Relaxed structures: P213 CoSi(111) on P-3m1 SrZn2P2(0001)

3 cells of CoSi(111) on 7 of SrZn2P2(0001), with [1-21] along [5-4-10]; the film is strained by +0.4% and +0.4% in the plane and −0.1% along its normal. The learned potential PET-MAD placed the film on the substrate, for up to three pairs of terminations. DFT then relaxed up to 6 Å on each side of the interface, with the rest of the substrate held and the rest of the film rigid, and the same atoms of each slab alone.

The interface (60 Co, 56 P, 60 Si, 28 Sr and 56 Zn atoms), relaxed in r2SCAN+rVV10:
260
Lattice="-2.034 10.5691 0 -8.1361 -7.0461 0 0 0 53.76" pbc="T T F"
Zn -8.138 -2.347 7.134
Zn -4.07 -2.347 7.134
Zn -6.104 1.176 7.134
Zn -2.036 1.176 7.134
Zn -8.138 4.699 7.134
Zn -4.07 4.699 7.134
Zn -2.036 8.222 7.134
P -8.139 -4.697 7.481
P -6.105 -1.174 7.481
P -2.037 -1.174 7.481
P -8.139 2.349 7.481
P -4.071 2.349 7.481
P -6.105 5.872 7.481
P -2.037 5.872 7.481
Sr -6.104 -3.522 9.547
Sr -8.138 0.001 9.547
Sr -4.07 0.001 9.547
Sr -0.002 0.001 9.547
Sr -6.104 3.524 9.547
Sr -2.036 3.524 9.547
Sr -4.07 7.047 9.547
P -8.137 -2.349 11.482
P -4.069 -2.349 11.482
P -6.103 1.174 11.482
P -2.035 1.174 11.482
P -8.137 4.697 11.482
P -4.069 4.697 11.482
P -2.035 8.22 11.482
Zn -8.136 -4.697 12.146
Zn -6.102 -1.174 12.146
Zn -2.034 -1.174 12.146
Zn -8.136 2.349 12.146
Zn -4.068 2.349 12.146
Zn -6.102 5.872 12.146
Zn -2.034 5.872 12.146
Zn -8.136 -2.349 13.989
Zn -4.068 -2.349 13.989
Zn -6.102 1.174 13.989
Zn -2.034 1.174 13.989
Zn -8.136 4.697 13.989
Zn -4.068 4.697 13.989
Zn -2.034 8.22 13.989
P -8.136 -4.697 14.656
P -6.102 -1.174 14.656
P -2.034 -1.174 14.656
P -8.136 2.349 14.656
P -4.068 2.349 14.656
P -6.102 5.872 14.656
P -2.034 5.872 14.656
Sr -6.102 -3.523 16.607
Sr -8.136 0 16.607
Sr -4.068 0 16.607
Sr 0 0 16.607
Sr -6.102 3.523 16.607
Sr -2.034 3.523 16.607
Sr -4.068 7.046 16.607
P -8.136 -2.349 18.558
P -4.068 -2.349 18.558
P -6.102 1.174 18.558
P -2.034 1.174 18.558
P -8.136 4.697 18.558
P -4.068 4.697 18.558
P -2.034 8.22 18.558
Zn -8.136 -4.697 19.225
Zn -6.102 -1.174 19.225
Zn -2.034 -1.174 19.225
Zn -8.136 2.349 19.225
Zn -4.068 2.349 19.225
Zn -6.102 5.872 19.225
Zn -2.034 5.872 19.225
Zn -8.136 -2.349 21.068
Zn -4.068 -2.349 21.068
Zn -6.102 1.174 21.068
Zn -2.034 1.174 21.068
Zn -8.136 4.697 21.068
Zn -4.068 4.697 21.068
Zn -2.034 8.22 21.068
P -8.136 -4.697 21.735
P -6.102 -1.174 21.735
P -2.034 -1.174 21.735
P -8.136 2.349 21.735
P -4.068 2.349 21.735
P -6.102 5.872 21.735
P -2.034 5.872 21.735
Sr -6.102 -3.523 23.686
Sr -8.136 0 23.686
Sr -4.068 0 23.686
Sr 0 0 23.686
Sr -6.102 3.523 23.686
Sr -2.034 3.523 23.686
Sr -4.068 7.046 23.686
P -8.136 -2.349 25.637
P -4.068 -2.349 25.637
P -6.102 1.174 25.637
P -2.034 1.174 25.637
P -8.136 4.697 25.637
P -4.068 4.697 25.637
P -2.034 8.22 25.637
Zn -8.136 -4.697 26.304
Zn -6.102 -1.174 26.304
Zn -2.034 -1.174 26.304
Zn -8.136 2.349 26.304
Zn -4.068 2.349 26.304
Zn -6.102 5.872 26.304
Zn -2.034 5.872 26.304
Zn -8.136 -2.349 28.147
Zn -4.068 -2.349 28.147
Zn -6.102 1.174 28.147
Zn -2.034 1.174 28.147
Zn -8.136 4.697 28.147
Zn -4.068 4.697 28.147
Zn -2.034 8.22 28.147
P -8.145 -4.688 28.783
P -2.084 -1.154 28.841
P -6.058 -1.141 28.841
P -8.139 2.335 28.783
P -4.061 2.294 28.841
P -6.088 5.875 28.783
P -2.033 5.871 28.819
Sr -6.083 -3.463 30.644
Sr -0.06 -0.016 30.645
Sr -6.058 3.477 30.647
Sr -8.076 -0.049 30.744
Sr -2.103 3.495 30.744
Sr -4.055 7.12 30.744
Sr -4.069 0.001 31.267
P -8.134 4.698 32.138
P -8.291 -2.476 32.591
P -4.096 4.894 32.593
P -1.846 8.145 32.593
Zn -7.885 -4.721 33.031
Zn -8.245 2.579 33.037
Zn -6.243 5.667 33.033
P -4.092 -2.529 33.107
P -1.859 1.238 33.105
P -6.248 1.288 33.11
Zn -2.032 5.868 33.455
Zn -6.344 -1.931 33.632
Zn -1.268 -1.015 33.625
Zn -4.591 2.928 33.629
Co -8.87 -3.194 34.89
Co -9.074 0.952 34.889
Co -4.427 5.747 34.891
Co -4.901 -3.689 34.999
Co -2.903 -2.131 34.986
Co -6.487 0.049 34.985
Co -0.457 1.114 34.996
Co -2.808 2.061 34.984
Co -6.841 2.558 34.998
Si -6.941 -4.498 35.561
Si -4.833 -1.344 35.646
Si -8.502 -1.083 35.577
Si -2.524 -0.003 35.645
Si -4.841 1.326 35.645
Si -8.908 3.274 35.562
Si -2.781 4.371 35.577
Si -6.52 4.73 35.562
Si -2.95 7.26 35.578
Co -6.76 -2.324 36.312
Co -4.728 3.485 36.312
Co -2.745 9.389 36.313
Si -7.509 1.182 36.616
Si -1.314 2.381 36.615
Si -5.407 6.986 36.616
Co -7.659 -6.045 37.383
Co -5.464 -4.443 37.384
Co -3.141 -1.285 37.444
Co -5.635 -0.168 37.445
Co -3.421 1.433 37.443
Co -7.209 3.423 37.385
Co -1.088 4.612 37.353
Co -3.589 5.672 37.353
Co -1.419 7.309 37.352
Si -7.496 -3.75 38.136
Si -5.201 -2.289 38.149
Si -7.634 -1.018 38.147
Si -1.522 0.153 38.149
Si -5.474 2.116 38.15
Si -9.28 2.417 38.136
Si -3.158 3.587 38.147
Si -5.593 4.836 38.136
Si -3.44 7.979 38.147
Co -7.463 1.169 38.883
Co -1.348 2.348 38.883
Co -5.42 7.032 38.883
Si -4.065 -0.006 39.11
Si -8.134 4.691 39.083
Si -2.031 5.865 39.069
Co -8.159 -6.805 39.904
Co -5.872 -3.632 39.904
Co -8.338 -2.5 39.893
Co -2.232 -1.333 39.914
Co -6.132 -0.931 39.913
Co -3.833 2.244 39.914
Co -6.302 3.371 39.904
Co -4.089 4.941 39.892
Co -1.804 8.108 39.892
Si -7.915 -4.627 40.673
Si -4.242 -2.203 40.672
Si -8.176 -0.235 40.673
Si -2.074 0.94 40.673
Si -5.881 1.245 40.673
Si -8.31 2.494 40.672
Si -2.208 3.669 40.672
Si -6.142 5.637 40.673
Si -3.847 7.116 40.673
Co -4.065 -0.006 41.378
Co -8.133 4.691 41.378
Co -2.031 5.865 41.378
Si -6.778 -2.355 41.611
Si -4.744 3.517 41.611
Si -2.71 9.389 41.611
Co -4.942 -3.686 42.412
Co -8.848 -3.279 42.413
Co -2.746 -2.104 42.413
Co -6.543 -0.101 42.413
Co -9.01 1.011 42.412
Co -0.44 1.073 42.413
Co -2.908 2.186 42.412
Co -6.814 2.593 42.413
Co -4.509 5.77 42.413
Si -6.956 -4.55 43.182
Si -4.786 -1.409 43.182
Si -8.591 -1.103 43.184
Si -2.488 0.072 43.184
Si -4.922 1.322 43.182
Si -8.854 3.288 43.182
Si -2.752 4.462 43.182
Si -6.557 4.769 43.184
Si -2.888 7.193 43.182
Co -6.776 -2.355 43.885
Co -4.742 3.517 43.885
Co -2.708 9.388 43.885
Si -7.456 1.169 44.096
Si -1.354 2.343 44.096
Si -5.422 7.041 44.096
Co -7.614 -6.082 44.943
Co -5.52 -4.462 44.945
Co -3.129 -1.212 44.946
Co -5.58 -0.21 44.943
Co -3.486 1.41 44.945
Co -7.197 3.485 44.946
Co -1.095 4.659 44.946
Co -3.546 5.662 44.943
Co -1.452 7.282 44.945
Si -7.541 -3.772 45.736
Si -5.162 -2.304 45.732
Si -7.624 -0.982 45.734
Si -1.522 0.192 45.734
Si -5.507 2.099 45.736
Si -9.23 2.393 45.732
Si -3.127 3.568 45.732
Si -5.59 4.889 45.734
Si -3.473 7.971 45.736
Co -7.453 1.167 46.218
Co -1.351 2.341 46.218
Co -5.42 7.038 46.218
Si -4.073 0 46.692
Si -8.141 4.697 46.692
Si -2.039 5.872 46.692

The strained slab of P213 CoSi(111) alone (60 Co and 60 Si atoms), relaxed in r2SCAN+rVV10:
120
Lattice="-2.034 10.5691 0 -8.1361 -7.0461 0 0 0 25.6" pbc="T T F"
Co -4.843 -3.708 6.968
Co -2.81 -2.18 6.966
Co -6.573 -0.007 6.967
Co -8.911 0.99 6.968
Co -0.471 1.168 6.967
Co -2.808 2.164 6.968
Co -6.878 2.517 6.966
Co -0.776 3.691 6.966
Co -4.539 5.865 6.967
Si -6.909 -4.507 7.381
Si -4.848 -1.396 7.381
Si -8.572 -1.167 7.381
Si -2.47 0.008 7.381
Si -4.875 1.364 7.381
Si -8.916 3.302 7.381
Si -2.814 4.476 7.381
Si -6.538 4.705 7.381
Si -2.841 7.236 7.381
Co -6.776 -2.357 8.225
Co -4.742 3.515 8.225
Co -2.708 9.387 8.225
Si -7.453 1.167 8.588
Si -1.351 2.342 8.588
Si -5.419 7.039 8.588
Co -7.627 -6.078 9.305
Co -5.505 -4.453 9.305
Co -3.126 -1.233 9.305
Co -5.593 -0.206 9.305
Co -3.47 1.419 9.305
Co -7.194 3.464 9.305
Co -1.092 4.638 9.305
Co -3.559 5.665 9.305
Co -1.436 7.29 9.305
Si -7.51 -3.75 10.044
Si -5.202 -2.295 10.044
Si -7.616 -1.023 10.043
Si -1.514 0.152 10.043
Si -5.476 2.122 10.044
Si -9.27 2.403 10.044
Si -3.168 3.577 10.044
Si -5.582 4.849 10.043
Si -3.441 7.993 10.044
Co -7.454 1.167 10.811
Co -1.351 2.341 10.811
Co -5.42 7.039 10.811
Si -4.063 -0.007 11.001
Si -8.131 4.69 11.001
Si -2.029 5.864 11.001
Co -8.16 -6.804 11.819
Co -5.867 -3.631 11.819
Co -8.333 -2.505 11.819
Co -2.231 -1.331 11.819
Co -6.126 -0.932 11.819
Co -3.833 2.241 11.819
Co -6.299 3.366 11.819
Co -4.092 4.939 11.819
Co -1.799 8.113 11.819
Si -7.913 -4.628 12.588
Si -4.24 -2.204 12.587
Si -8.174 -0.235 12.588
Si -2.071 0.939 12.588
Si -5.879 1.244 12.588
Si -8.308 2.494 12.587
Si -2.206 3.668 12.587
Si -6.139 5.636 12.588
Si -3.845 7.116 12.588
Co -4.063 -0.007 13.293
Co -8.131 4.691 13.293
Co -2.029 5.865 13.293
Si -6.776 -2.355 13.527
Si -4.742 3.516 13.527
Si -2.708 9.388 13.527
Co -4.94 -3.687 14.328
Co -8.846 -3.279 14.328
Co -2.744 -2.105 14.328
Co -6.54 -0.102 14.328
Co -9.008 1.011 14.328
Co -0.438 1.072 14.328
Co -2.906 2.185 14.328
Co -6.812 2.593 14.328
Co -4.506 5.77 14.328
Si -6.954 -4.551 15.098
Si -4.784 -1.41 15.098
Si -8.588 -1.103 15.099
Si -2.486 0.071 15.099
Si -4.92 1.321 15.098
Si -8.852 3.288 15.098
Si -2.75 4.462 15.098
Si -6.554 4.769 15.099
Si -2.885 7.193 15.098
Co -6.774 -2.356 15.8
Co -4.74 3.516 15.8
Co -2.706 9.388 15.8
Si -7.454 1.168 16.011
Si -1.352 2.343 16.011
Si -5.42 7.04 16.011
Co -7.612 -6.082 16.859
Co -5.518 -4.462 16.86
Co -3.127 -1.213 16.862
Co -5.578 -0.211 16.859
Co -3.484 1.41 16.86
Co -7.195 3.484 16.862
Co -1.093 4.659 16.862
Co -3.544 5.661 16.859
Co -1.45 7.281 16.86
Si -5.159 -2.305 17.648
Si -7.622 -0.983 17.649
Si -1.52 0.191 17.649
Si -9.227 2.393 17.648
Si -3.125 3.567 17.648
Si -5.588 4.889 17.649
Si -7.539 -3.773 17.651
Si -5.505 2.099 17.651
Si -3.471 7.97 17.651
Co -7.451 1.166 18.134
Co -1.349 2.34 18.134
Co -5.417 7.038 18.134
Si -4.071 -0.001 18.607
Si -8.139 4.697 18.607
Si -2.037 5.871 18.607

The interface (60 Co, 56 P, 60 Si, 28 Sr and 56 Zn atoms), relaxed in r2SCAN+rVV10:
260
Lattice="-2.034 10.5691 0 -8.1361 -7.0461 0 0 0 53.76" pbc="T T F"
Zn -8.138 -2.347 7.058
Zn -4.07 -2.347 7.058
Zn -6.104 1.176 7.058
Zn -2.036 1.176 7.058
Zn -8.138 4.699 7.058
Zn -4.07 4.699 7.058
Zn -2.036 8.222 7.058
P -8.139 -4.697 7.405
P -6.105 -1.174 7.405
P -2.037 -1.174 7.405
P -8.139 2.349 7.405
P -4.071 2.349 7.405
P -6.105 5.872 7.405
P -2.037 5.872 7.405
Sr -6.104 -3.522 9.471
Sr -8.138 0.001 9.471
Sr -4.07 0.001 9.471
Sr -0.002 0.001 9.471
Sr -6.104 3.524 9.471
Sr -2.036 3.524 9.471
Sr -4.07 7.047 9.471
P -8.137 -2.349 11.406
P -4.069 -2.349 11.406
P -6.103 1.174 11.406
P -2.035 1.174 11.406
P -8.137 4.697 11.406
P -4.069 4.697 11.406
P -2.035 8.22 11.406
Zn -8.136 -4.697 12.07
Zn -6.102 -1.174 12.07
Zn -2.034 -1.174 12.07
Zn -8.136 2.349 12.07
Zn -4.068 2.349 12.07
Zn -6.102 5.872 12.07
Zn -2.034 5.872 12.07
Zn -8.136 -2.349 13.913
Zn -4.068 -2.349 13.913
Zn -6.102 1.174 13.913
Zn -2.034 1.174 13.913
Zn -8.136 4.697 13.913
Zn -4.068 4.697 13.913
Zn -2.034 8.22 13.913
P -8.136 -4.697 14.58
P -6.102 -1.174 14.58
P -2.034 -1.174 14.58
P -8.136 2.349 14.58
P -4.068 2.349 14.58
P -6.102 5.872 14.58
P -2.034 5.872 14.58
Sr -6.102 -3.523 16.531
Sr -8.136 0 16.531
Sr -4.068 0 16.531
Sr 0 0 16.531
Sr -6.102 3.523 16.531
Sr -2.034 3.523 16.531
Sr -4.068 7.046 16.531
P -8.136 -2.349 18.482
P -4.068 -2.349 18.482
P -6.102 1.174 18.482
P -2.034 1.174 18.482
P -8.136 4.697 18.482
P -4.068 4.697 18.482
P -2.034 8.22 18.482
Zn -8.136 -4.697 19.149
Zn -6.102 -1.174 19.149
Zn -2.034 -1.174 19.149
Zn -8.136 2.349 19.149
Zn -4.068 2.349 19.149
Zn -6.102 5.872 19.149
Zn -2.034 5.872 19.149
Zn -8.136 -2.349 20.992
Zn -4.068 -2.349 20.992
Zn -6.102 1.174 20.992
Zn -2.034 1.174 20.992
Zn -8.136 4.697 20.992
Zn -4.068 4.697 20.992
Zn -2.034 8.22 20.992
P -8.136 -4.697 21.659
P -6.102 -1.174 21.659
P -2.034 -1.174 21.659
P -8.136 2.349 21.659
P -4.068 2.349 21.659
P -6.102 5.872 21.659
P -2.034 5.872 21.659
Sr -6.102 -3.523 23.61
Sr -8.136 0 23.61
Sr -4.068 0 23.61
Sr 0 0 23.61
Sr -6.102 3.523 23.61
Sr -2.034 3.523 23.61
Sr -4.068 7.046 23.61
P -8.136 -2.349 25.561
P -4.068 -2.349 25.561
P -6.102 1.174 25.561
P -2.034 1.174 25.561
P -8.136 4.697 25.561
P -4.068 4.697 25.561
P -2.034 8.22 25.561
Zn -8.136 -4.697 26.228
Zn -6.102 -1.174 26.228
Zn -2.034 -1.174 26.228
Zn -8.136 2.349 26.228
Zn -4.068 2.349 26.228
Zn -6.102 5.872 26.228
Zn -2.034 5.872 26.228
Zn -8.136 -2.349 28.071
Zn -4.068 -2.349 28.071
Zn -6.102 1.174 28.071
Zn -2.034 1.174 28.071
Zn -8.136 4.697 28.071
Zn -4.068 4.697 28.071
Zn -2.034 8.22 28.071
P -6.136 -1.21 28.706
P -1.987 -1.187 28.707
P -4.081 2.395 28.706
P -2.034 5.872 28.73
P -8.143 -4.711 28.776
P -8.121 2.349 28.776
P -6.111 5.884 28.776
Sr -4.07 0 30.392
Sr -8.161 -0.063 30.683
Sr -2.077 3.574 30.682
Sr -4.006 7.056 30.683
Sr -6.207 -3.557 30.798
Sr -10.094 3.45 30.795
Sr -6.08 3.626 30.791
P -4.056 -2.313 32.157
P -6.083 1.146 32.159
P -2.074 1.171 32.159
P -8.299 -2.585 32.995
P -4.202 4.95 32.994
P -1.756 8.203 32.994
Zn -5.492 -0.803 33.206
Zn -2.661 -0.831 33.204
Zn -4.056 1.638 33.203
Zn -2.041 5.873 33.469
P -8.142 4.696 33.706
Zn -7.632 1.662 33.822
Zn -0.851 2.252 33.822
Zn -5.779 6.646 33.812
Si -6.664 -2.397 34.595
Si -4.853 3.442 34.597
Si -2.736 9.522 34.598
Co -7.596 -6.244 35.331
Co -5.686 -4.397 35.33
Co -9.024 -2.34 35.339
Co -7.076 3.593 35.332
Co -3.625 5.455 35.34
Co -1.608 7.453 35.34
Co -2.882 -1.075 35.543
Co -5.602 -0.496 35.544
Co -3.738 1.569 35.542
Si -4.566 -2.481 36.108
Si -7.765 -0.43 36.067
Si -1.679 0.814 36.111
Si -5.977 1.666 36.109
Si -2.603 3.412 36.067
Si -5.748 5.461 36.15
Si -3.892 7.588 36.066
Si -7.965 -4.18 36.151
Si -8.68 2.242 36.151
Co -6.794 -2.373 36.905
Co -4.772 3.54 36.906
Co -2.694 9.4 36.906
Si -2.041 5.872 36.997
Si -4.075 0 37.126
Si -8.142 4.698 37.096
Co -8.371 -5.776 37.875
Co -4.894 -3.96 37.873
Co -2.995 -2.014 37.925
Co -6.358 0.072 37.926
Co -8.965 0.731 37.863
Co -2.871 1.941 37.925
Co -7.094 2.69 37.874
Co -0.996 3.87 37.863
Co -4.297 5.968 37.864
Si -7.996 -1.319 38.647
Si -3.257 4.055 38.648
Si -3.006 7.833 38.648
Si -7.089 -3.896 38.664
Si -5.289 -1.838 38.659
Si -1.876 -0.134 38.659
Si -5.059 1.97 38.659
Si -9.364 2.86 38.664
Si -5.942 4.559 38.663
Co -2.041 5.872 39.33
Co -4.076 0 39.383
Co -8.144 4.697 39.363
Si -7.474 1.178 39.583
Si -1.356 2.354 39.583
Si -5.43 7.037 39.583
Co -5.66 -3.44 40.416
Co -8.296 -2.777 40.416
Co -2.194 -1.603 40.416
Co -6.405 -0.829 40.416
Co -0.303 0.345 40.416
Co -9.728 1.257 40.416
Co -3.626 2.432 40.416
Co -6.262 3.094 40.416
Co -4.371 5.043 40.416
Si -7.3 -4.836 41.178
Si -4.376 -1.547 41.179
Si -8.686 -0.662 41.179
Si -2.584 0.513 41.179
Si -5.266 1.036 41.178
Si -8.444 3.15 41.179
Si -2.342 4.324 41.179
Si -6.652 5.21 41.179
Si -3.232 6.907 41.178
Co -7.465 1.173 41.862
Co -1.363 2.348 41.862
Co -5.431 7.045 41.862
Si -6.787 -2.348 42.119
Si -4.753 3.524 42.119
Si -2.719 9.396 42.119
Co -7.61 -6.305 42.907
Co -5.735 -4.355 42.907
Co -9.05 -2.257 42.907
Co -2.948 -1.083 42.907
Co -5.576 -0.433 42.907
Co -3.701 1.517 42.907
Co -7.016 3.614 42.907
Co -3.542 5.439 42.907
Co -1.667 7.388 42.907
Si -8.018 -4.19 43.706
Si -4.579 -2.492 43.705
Si -7.768 -0.364 43.706
Si -1.666 0.81 43.706
Si -5.984 1.682 43.706
Si -8.647 2.206 43.705
Si -2.545 3.38 43.705
Si -5.734 5.507 43.706
Si -3.95 7.554 43.706
Co -6.787 -2.35 44.375
Co -4.753 3.522 44.375
Co -2.719 9.394 44.375
Si -4.076 0 44.602
Si -8.144 4.697 44.602
Si -2.042 5.871 44.602
Co -4.912 -3.917 45.413
Co -2.985 -2.013 45.412
Co -6.368 0.06 45.413
Co -8.98 0.78 45.413
Co -0.266 1.235 45.413
Co -2.878 1.954 45.413
Co -7.053 2.684 45.412
Co -0.95 3.858 45.412
Co -4.334 5.932 45.413
Si -7.116 -3.967 46.21
Si -5.222 -1.823 46.214
Si -8.028 -1.256 46.212
Si -1.925 -0.081 46.212
Si -5.082 1.904 46.21
Si -9.29 2.874 46.214
Si -3.188 4.049 46.214
Si -5.994 4.616 46.212
Si -3.048 7.776 46.21
Co -4.075 0.001 46.728
Co -8.144 4.699 46.728
Co -2.041 5.873 46.728

The strained slab of P213 CoSi(111) alone (60 Co and 60 Si atoms), relaxed in r2SCAN+rVV10:
120
Lattice="-2.034 10.5691 0 -8.1361 -7.0461 0 0 0 25.6" pbc="T T F"
Si -6.79 -2.355 6.713
Si -4.756 3.517 6.713
Si -2.722 9.389 6.713
Co -7.575 -6.327 7.586
Co -5.774 -4.383 7.581
Co -9.058 -2.214 7.583
Co -2.956 -1.04 7.583
Co -5.54 -0.455 7.586
Co -3.74 1.488 7.581
Co -7.024 3.658 7.583
Co -3.506 5.416 7.586
Co -1.706 7.36 7.581
Si -8.031 -4.16 8.084
Si -4.605 -2.519 8.083
Si -7.738 -0.372 8.084
Si -1.636 0.802 8.084
Si -5.998 1.711 8.084
Si -8.673 2.178 8.083
Si -2.571 3.353 8.083
Si -5.704 5.5 8.084
Si -3.963 7.583 8.084
Co -6.794 -2.35 9.005
Co -4.76 3.521 9.005
Co -2.726 9.393 9.005
Si -4.08 -0.001 9.229
Si -8.149 4.696 9.229
Si -2.046 5.87 9.229
Co -4.904 -3.93 9.975
Co -3.003 -2.022 9.976
Co -6.369 0.075 9.98
Co -8.972 0.768 9.975
Co -0.267 1.249 9.98
Co -2.87 1.942 9.975
Co -7.071 2.675 9.976
Co -0.969 3.85 9.976
Co -4.335 5.947 9.98
Si -7.094 -3.908 10.746
Si -5.292 -1.832 10.746
Si -7.992 -1.311 10.746
Si -1.89 -0.137 10.746
Si -5.06 1.963 10.746
Si -9.361 2.865 10.746
Si -3.258 4.039 10.746
Si -5.958 4.561 10.746
Si -3.026 7.835 10.746
Co -4.082 -0.002 11.466
Co -8.15 4.695 11.466
Co -2.048 5.87 11.466
Si -7.472 1.174 11.675
Si -1.37 2.348 11.675
Si -5.438 7.046 11.675
Co -5.666 -3.441 12.51
Co -8.302 -2.778 12.51
Co -2.2 -1.604 12.51
Co -6.411 -0.83 12.509
Co -0.309 0.344 12.509
Co -3.632 2.43 12.51
Co -6.268 3.093 12.51
Co -4.377 5.042 12.509
Co -1.598 8.302 12.51
Si -7.306 -4.837 13.272
Si -4.382 -1.548 13.273
Si -8.692 -0.663 13.273
Si -2.59 0.512 13.273
Si -5.272 1.035 13.272
Si -8.45 3.149 13.273
Si -2.348 4.323 13.273
Si -6.658 5.209 13.273
Si -3.238 6.906 13.272
Co -7.471 1.172 13.956
Co -1.369 2.346 13.956
Co -5.437 7.044 13.956
Si -6.793 -2.349 14.213
Si -4.759 3.523 14.213
Si -2.725 9.395 14.213
Co -7.615 -6.306 15.001
Co -5.74 -4.356 15.001
Co -9.056 -2.259 15.001
Co -2.954 -1.084 15.001
Co -5.581 -0.434 15.001
Co -3.706 1.516 15.001
Co -7.022 3.613 15.001
Co -3.547 5.438 15.001
Co -1.672 7.387 15.001
Si -8.023 -4.191 15.8
Si -4.585 -2.493 15.799
Si -7.773 -0.365 15.799
Si -1.671 0.809 15.799
Si -5.989 1.681 15.8
Si -8.653 2.205 15.799
Si -2.551 3.379 15.799
Si -5.739 5.506 15.799
Si -3.955 7.553 15.8
Co -6.792 -2.351 16.469
Co -4.758 3.521 16.469
Co -2.724 9.393 16.469
Si -4.082 -0.001 16.695
Si -8.15 4.696 16.695
Si -2.048 5.87 16.695
Co -4.918 -3.918 17.506
Co -2.99 -2.014 17.506
Co -6.374 0.059 17.507
Co -8.986 0.779 17.506
Co -0.272 1.233 17.507
Co -2.884 1.953 17.506
Co -7.058 2.683 17.506
Co -0.956 3.857 17.506
Co -4.34 5.931 17.507
Si -7.122 -3.968 18.303
Si -5.228 -1.824 18.308
Si -8.033 -1.257 18.305
Si -1.931 -0.083 18.305
Si -5.088 1.903 18.303
Si -9.296 2.873 18.308
Si -3.194 4.048 18.308
Si -5.999 4.615 18.305
Si -3.054 7.775 18.303
Co -4.081 0 18.822
Co -8.149 4.697 18.822
Co -2.047 5.872 18.822
